Relaxed surfaces of Ti5Ca4N9 (C2/m)

Miller indices refer to the conventional cell with roughly a = 11.2 Å, b = 3.1 Å, c = 14.2 Å, beta = 120.8°. A slab's termination, or an adsorbate's site, needn't be the most stable one. Unless it was free, the lattice is the bulk crystal's, which may come from another functional.

A (310) slab (20 Ca, 45 N and 25 Ti atoms), relaxed in r2SCAN:
90
Lattice="7.2537 0 0 1.684 13.1593 0 0 0 24.5347" pbc="T T F"
Ca 1.23 7.962 7.411
N 6.085 7.587 7.566
Ca 2.747 10.91 7.586
Ca 2.454 0.594 7.701
N 7.586 10.296 7.691
Ti 4.257 7.034 7.843
N 3.606 8.757 7.814
N 1.711 13.144 7.769
N 1.426 2.796 7.914
Ca 3.801 3.584 7.89
N 2.344 5.772 7.868
Ti 5.746 9.575 7.925
N 5.091 11.54 7.907
N 4.745 1.18 8.045
Ti 7.042 12.251 8.03
Ti 6.653 1.802 8.092
N 6.09 3.871 8.136
Ti 0.702 4.474 8.114
N 4.248 6.715 9.736
Ca 6.592 7.12 9.799
Ti 2.326 6.135 9.934
N 5.644 9.461 9.86
N 7.005 12.276 9.946
N 1.655 7.886 10.013
Ti 3.657 8.813 10.022
Ca 8.012 10.051 10.009
Ti 4.59 1.078 10.072
N 6.676 1.927 10.064
Ti 5.961 3.714 10.136
N 7.802 4.859 10.057
N 3.05 10.717 10.099
Ti 4.974 11.506 10.051
Ca 2.121 12.892 10.117
N 2.714 0.383 10.204
Ca 1.797 2.666 10.285
N 4.072 3.138 10.301
N 2.292 5.865 11.957
Ca 4.605 6.313 12.031
N 3.664 8.624 12.055
N 5.017 11.466 12.146
Ti 7.63 5.274 12.187
Ti 1.732 7.94 12.221
Ca 5.994 9.237 12.21
Ti 2.677 0.232 12.313
N 4.705 1.147 12.279
Ti 4.032 2.899 12.347
N 5.831 4.086 12.267
N 6.958 7.025 12.255
Ti 3.046 10.666 12.267
Ca 7.352 12.094 12.325
N 8.33 9.866 12.389
Ca 7.057 1.86 12.503
N 2.429 12.707 12.48
N 2.117 2.307 12.578
N 7.59 5.035 14.234
Ca 2.611 5.506 14.25
N 1.695 7.789 14.33
Ti 5.701 4.458 14.399
Ca 3.972 8.44 14.418
N 3.042 10.614 14.435
N 2.753 0.286 14.521
N 3.86 3.313 14.478
N 4.986 6.245 14.471
Ti 7.072 7.094 14.462
Ti 8.372 9.825 14.484
Ca 5.334 11.281 14.526
Ti 2.436 12.518 14.513
Ti 2.082 2.037 14.601
N 6.342 9.055 14.588
Ca 5.07 1.053 14.736
N 7.702 11.871 14.674
N 7.414 1.457 14.799
Ti 3.707 3.698 16.421
N 5.572 4.302 16.399
Ti 5.009 6.37 16.442
N 6.917 6.993 16.49
Ti 6.304 9.081 16.504
Ca 0.607 4.588 16.645
N 2.983 5.376 16.621
N 8.255 9.791 16.628
Ti 7.6 11.756 16.609
Ti 0.152 1.138 16.692
N 2.064 2.4 16.667
N 2.487 12.575 16.721
Ca 1.954 7.578 16.834
N 4.382 8.187 16.766
N 5.76 11.036 16.844
Ca 3.345 10.421 16.948
N 5.578 0.585 16.969
Ca 3.178 0.211 17.124
